Relaxed structures: Ca(001) on Ti2N(110) (anti-rutile structure)

The metal film is strained to fit the substrate, and the learned potential PET-MAD placed it. DFT then relaxed the substrate's upper half and the film's two nearest planes, with the rest of the film rigid.

The strained film alone (36 Ca atoms), relaxed in r2SCAN+rVV10:
36
Lattice="-6.9649 -6.0371 0 13.9298 -9.0557 0 0 0 30.647" pbc="T T F"
Ca 10.39 -7.519 16.999
Ca -2.754 -7.136 17.042
Ca 2.664 -4.767 17.036
Ca 8.85 -11.193 17.062
Ca 4.99 -9.764 17.058
Ca 1.139 -8.439 17.079
Ca 6.524 -6.066 17.075
Ca -6.611 -5.846 17.077
Ca -1.258 -3.462 17.067
Ca 6.131 -12.335 19.65
Ca 2.282 -10.993 19.664
Ca 11.546 -9.974 19.668
Ca 7.695 -8.638 19.655
Ca 3.823 -7.276 19.688
Ca -0.051 -5.953 19.665
Ca -3.925 -4.636 19.69
Ca 5.368 -3.594 19.678
Ca 1.494 -2.284 19.674
Ca 8.849 -11.157 22.345
Ca 4.98 -9.815 22.345
Ca 1.11 -8.474 22.345
Ca 10.397 -7.467 22.345
Ca -2.759 -7.132 22.345
Ca 6.527 -6.126 22.345
Ca -6.629 -5.79 22.345
Ca 2.658 -4.784 22.345
Ca -1.211 -3.443 22.345
Ca 6.14 -12.331 25.119
Ca 2.271 -10.989 25.119
Ca 11.558 -9.983 25.119
Ca 7.688 -8.641 25.119
Ca 3.819 -7.3 25.119
Ca -0.051 -5.958 25.119
Ca -3.92 -4.616 25.119
Ca 5.367 -3.61 25.119
Ca 1.497 -2.269 25.119

The substrate's slab alone (42 N and 84 Ti atoms), relaxed in r2SCAN+rVV10:
126
Lattice="-6.9649 -6.0371 0 13.9298 -9.0557 0 0 0 30.647" pbc="T T F"
Ti 3.482 -12.077 5.5
Ti 3.483 -9.058 5.5
Ti 10.447 -9.058 5.5
Ti -3.482 -6.04 5.5
Ti 3.482 -6.04 5.5
Ti -3.482 -3.021 5.5
Ti 3.482 -3.021 5.5
N 6.964 -12.076 6.722
N -0.001 -9.058 6.722
N 6.964 -9.058 6.722
N -0.001 -6.039 6.722
N 6.964 -6.039 6.722
N -0.001 -3.021 6.722
N -0.001 -0.002 6.722
Ti 5.587 -13.585 6.791
Ti 8.34 -13.586 6.793
Ti 1.375 -10.567 6.793
N 3.481 -10.567 6.791
Ti 5.587 -10.567 6.791
Ti 8.34 -10.567 6.793
N 10.446 -10.567 6.791
N -3.484 -7.548 6.791
Ti -1.378 -7.548 6.791
Ti 1.375 -7.549 6.793
N 3.481 -7.549 6.791
Ti 5.587 -7.548 6.791
Ti 8.34 -7.549 6.793
N 10.446 -7.548 6.791
N -3.484 -4.53 6.791
Ti -1.378 -4.529 6.791
Ti 1.375 -4.53 6.793
N 3.481 -4.53 6.791
Ti 5.587 -4.529 6.791
Ti -1.378 -1.511 6.791
Ti 1.375 -1.511 6.793
Ti 3.482 -12.076 8.202
Ti 3.482 -9.057 8.202
Ti 10.447 -9.057 8.202
Ti -3.483 -6.038 8.202
Ti 3.482 -6.038 8.202
Ti -3.483 -3.02 8.202
Ti 3.482 -3.02 8.202
Ti 6.964 -12.075 8.864
Ti -0.001 -9.056 8.864
Ti 6.964 -9.056 8.864
Ti -0.001 -6.037 8.864
Ti 6.964 -6.037 8.864
Ti -0.001 -3.019 8.864
Ti -0.001 0 8.864
Ti 4.898 -13.584 10.272
N 6.965 -13.584 10.272
N 3.482 -12.074 10.272
Ti 2.067 -10.565 10.272
Ti 4.898 -10.565 10.272
N 6.965 -10.565 10.272
Ti 9.032 -10.565 10.272
Ti 11.863 -10.565 10.272
N 3.482 -9.056 10.272
N 10.447 -9.056 10.272
Ti -2.067 -7.546 10.272
N 0 -7.546 10.272
Ti 2.067 -7.546 10.272
Ti 4.898 -7.546 10.272
N 6.965 -7.546 10.272
Ti 9.032 -7.546 10.272
N -3.482 -6.037 10.272
N 3.482 -6.037 10.272
Ti -4.898 -4.528 10.272
Ti -2.067 -4.528 10.272
N 0 -4.528 10.272
Ti 2.067 -4.528 10.272
Ti 4.898 -4.528 10.272
N 6.965 -4.528 10.272
N -3.483 -3.019 10.272
N 3.482 -3.019 10.272
N 0 -1.509 10.272
Ti 2.067 -1.509 10.272
Ti 6.965 -12.075 11.679
Ti 0 -9.056 11.679
Ti 6.965 -9.056 11.679
Ti 0 -6.037 11.679
Ti 6.965 -6.037 11.679
Ti 0 -3.019 11.679
Ti 0 0 11.679
Ti 3.482 -12.076 12.34
Ti 3.482 -9.057 12.34
Ti 10.447 -9.057 12.34
Ti -3.483 -6.038 12.34
Ti 3.482 -6.038 12.34
Ti -3.483 -3.02 12.34
Ti 3.482 -3.02 12.34
N 3.482 -10.567 13.75
N 10.447 -10.567 13.75
N -3.482 -7.548 13.75
N 3.483 -7.548 13.75
N 10.447 -7.548 13.75
N -3.482 -4.53 13.75
N 3.483 -4.53 13.75
Ti 5.588 -13.585 13.752
Ti 8.341 -13.585 13.752
N 6.965 -12.076 13.821
Ti 1.376 -10.567 13.752
Ti 5.588 -10.567 13.752
Ti 8.341 -10.567 13.752
N 0 -9.057 13.821
N 6.965 -9.057 13.821
Ti -1.377 -7.548 13.752
Ti 1.376 -7.548 13.752
Ti 5.588 -7.548 13.752
Ti 8.341 -7.548 13.752
N 0 -6.039 13.821
N 6.965 -6.039 13.821
Ti -1.377 -4.529 13.752
Ti 1.376 -4.53 13.752
Ti 5.588 -4.529 13.752
N 0 -3.02 13.821
Ti -1.377 -1.511 13.752
Ti 1.376 -1.511 13.752
N 0 -0.002 13.821
Ti 3.482 -12.077 15.042
Ti 3.482 -9.058 15.042
Ti 10.447 -9.058 15.042
Ti -3.483 -6.04 15.042
Ti 3.482 -6.04 15.042
Ti -3.483 -3.021 15.042
Ti 3.482 -3.021 15.042

The strained film alone (36 Ca atoms), relaxed in r2SCAN+rVV10:
36
Lattice="-6.9649 -6.0371 0 13.9298 -9.0557 0 0 0 30.647" pbc="T T F"
Ca 6.562 -13.974 17.587
Ca 8.11 -10.285 17.587
Ca 4.24 -8.943 17.587
Ca 0.371 -7.602 17.587
Ca 9.657 -6.595 17.587
Ca -3.499 -6.26 17.587
Ca 5.788 -5.254 17.587
Ca 1.919 -3.912 17.587
Ca -1.951 -2.571 17.587
Ca 9.269 -12.796 20.203
Ca 5.399 -11.455 20.203
Ca 1.53 -10.113 20.203
Ca 10.816 -9.107 20.203
Ca -2.339 -8.771 20.203
Ca 6.947 -7.765 20.203
Ca 3.078 -6.424 20.203
Ca -0.792 -5.082 20.203
Ca 0.756 -1.393 20.203
Ca 6.561 -13.972 22.879
Ca 8.108 -10.282 22.879
Ca 4.239 -8.941 22.879
Ca 0.37 -7.599 22.879
Ca 9.656 -6.593 22.879
Ca -3.5 -6.257 22.879
Ca 5.787 -5.251 22.879
Ca 1.917 -3.91 22.879
Ca -1.952 -2.568 22.879
Ca 9.269 -12.798 25.653
Ca 5.4 -11.456 25.653
Ca 1.531 -10.114 25.653
Ca 10.817 -9.108 25.653
Ca -2.339 -8.773 25.653
Ca 6.948 -7.767 25.653
Ca 3.078 -6.425 25.653
Ca -0.791 -5.083 25.653
Ca 0.757 -1.394 25.653
